Relaxed crystal structures

YFe6Al6 (Immm), relaxed in r2SCAN:
{"group": "Immm", "cell": {"a": 4.968, "b": 8.603, "c": 8.631}, "sites": [["Y", "2a", 0, 0, 0], ["Fe", "4h", 0, 0.2607, 0.5], ["Fe", "8k", 0.25, 0.25, 0.25], ["Al", "4g", 0, 0.338, 0], ["Al", "4i", 0, 0, 0.3472], ["Al", "4j", 0.5, 0, 0.1964]]}

ScFe6Be6 (Immm), relaxed in r2SCAN:
{"group": "Immm", "cell": {"a": 4.745, "b": 7.557, "c": 7.988}, "sites": [["Sc", "2a", 0, 0, 0], ["Fe", "4h", 0, 0.2926, 0.5], ["Fe", "8k", 0.25, 0.25, 0.25], ["Be", "4g", 0, 0.3412, 0], ["Be", "4i", 0, 0, 0.3549], ["Be", "4j", 0.5, 0, 0.2348]]}

ScFe6Ga6 (P6/mmm), relaxed in r2SCAN:
{"group": "P6/mmm", "cell": {"a": 4.982, "c": 8.398}, "sites": [["Sc", "1a", 0, 0, 0], ["Fe", "6i", 0.5, 0, 0.2463], ["Ga", "2c", "1/3", "2/3", 0], ["Ga", "2d", "1/3", "2/3", 0.5], ["Ga", "2e", 0, 0, 0.3311]]}

TiFe6Ga6 (P6/mmm), relaxed in r2SCAN:
{"group": "P6/mmm", "cell": {"a": 4.954, "c": 8.385}, "sites": [["Ti", "1a", 0, 0, 0], ["Fe", "6i", 0.5, 0, 0.2464], ["Ga", "2c", "1/3", "2/3", 0], ["Ga", "2d", "1/3", "2/3", 0.5], ["Ga", "2e", 0, 0, 0.3256]]}

NbFe6Ga6 (P6/mmm), relaxed in r2SCAN:
{"group": "P6/mmm", "cell": {"a": 4.956, "c": 8.343}, "sites": [["Nb", "1a", 0, 0, 0], ["Fe", "6i", 0.5, 0, 0.2457], ["Ga", "2c", "1/3", "2/3", 0], ["Ga", "2d", "1/3", "2/3", 0.5], ["Ga", "2e", 0, 0, 0.3295]]}

NbFe6Al6 (Immm), relaxed in r2SCAN:
{"group": "Immm", "cell": {"a": 4.903, "b": 8.432, "c": 8.435}, "sites": [["Nb", "2a", 0, 0, 0], ["Fe", "4h", 0, 0.257, 0.5], ["Fe", "8k", 0.25, 0.25, 0.25], ["Al", "4g", 0, 0.3304, 0], ["Al", "4i", 0, 0, 0.3396], ["Al", "4j", 0.5, 0, 0.1758]]}

TiFe6Al6 (P6/mmm), relaxed in r2SCAN:
{"group": "P6/mmm", "cell": {"a": 4.898, "c": 8.436}, "sites": [["Ti", "1a", 0, 0, 0], ["Fe", "6i", 0.5, 0, 0.2448], ["Al", "2c", "1/3", "2/3", 0], ["Al", "2d", "1/3", "2/3", 0.5], ["Al", "2e", 0, 0, 0.3301]]}
